Relaxed crystal structures

ZnZrN2 (P3m1), relaxed in HSE06+D3:
{"group": "P3m1", "cell": {"a": 3.243, "c": 5.229}, "sites": [["Zn", "1a", 0, 0, 0], ["Zr", "1b", "1/3", "2/3", 0.4477], ["N", "1a", 0, 0, 0.6326], ["N", "1c", "2/3", "1/3", 0.1909]]}

ZnSnN2 (P3m1), relaxed in HSE06+D3:
{"group": "P3m1", "cell": {"a": 3.194, "c": 5.337}, "sites": [["Zn", "1a", 0, 0, 0], ["Sn", "1b", "1/3", "2/3", 0.4557], ["N", "1a", 0, 0, 0.6408], ["N", "1c", "2/3", "1/3", 0.1998]]}

ZnSnN2 (Pna21), relaxed in HSE06+D3:
{"group": "Pna2_1", "cell": {"a": 5.799, "b": 6.679, "c": 5.416}, "sites": [["Zn", "4a", 0.0828, 0.125, 0], ["Sn", "4a", 0.0881, 0.625, 0.0005], ["N", "4a", 0.0806, 0.1253, 0.3766], ["N", "4a", 0.0817, 0.6246, 0.3792]]}

MgHgZn2Se4 (I-42m), relaxed in HSE06+D3:
{"group": "I-42m", "cell": {"a": 5.755, "c": 11.729}, "sites": [["Mg", "2a", 0, 0, 0], ["Hg", "2b", 0, 0, 0.5], ["Zn", "4d", 0, 0.5, 0.25], ["Se", "8i", 0.2422, 0.2422, 0.1342]]}

MgHgZn2Se4 (I-4), relaxed in HSE06+D3:
{"group": "I-4", "cell": {"a": 5.817, "c": 11.486}, "sites": [["Zn", "2a", 0, 0, 0], ["Hg", "2b", 0, 0, 0.5], ["Zn", "2c", 0, 0.5, 0.25], ["Mg", "2d", 0, 0.5, 0.75], ["Se", "8g", 0.2286, 0.2425, 0.1285]]}

CdZn2Te3 (Cc), relaxed in HSE06+D3:
{"group": "Cc", "cell": {"a": 7.551, "b": 13.109, "c": 7.534, "beta": 109.22}, "sites": [["Cd", "4a", 0, 0.0861, 0], ["Zn", "4a", 0.0008, 0.417, 0.0017], ["Zn", "4a", 0.001, 0.2538, 0.5027], ["Te", "4a", 0.1103, 0.4181, 0.3701], ["Te", "4a", 0.1329, 0.2595, 0.8719], ["Te", "4a", 0.1353, 0.092, 0.3898]]}

TbZnPO (R-3m), relaxed in HSE06+D3:
{"group": "R-3m", "cell": {"a": 3.848, "c": 29.929}, "sites": [["Tb", "6c", 0, 0, 0.1198], ["Zn", "6c", 0, 0, 0.3041], ["P", "6c", 0, 0, 0.388], ["O", "6c", 0, 0, 0.1948]]}

CdZn2Te2Se (Cc), relaxed in HSE06+D3:
{"group": "Cc", "cell": {"a": 7.404, "b": 12.808, "c": 7.333, "beta": 109.08}, "sites": [["Cd", "4a", 0, 0.0865, 0], ["Zn", "4a", 0.025, 0.4255, 0.0229], ["Zn", "4a", 0.021, 0.2638, 0.5046], ["Se", "4a", 0.1248, 0.4212, 0.3784], ["Te", "4a", 0.1498, 0.2629, 0.8818], ["Te", "4a", 0.153, 0.0933, 0.3989]]}
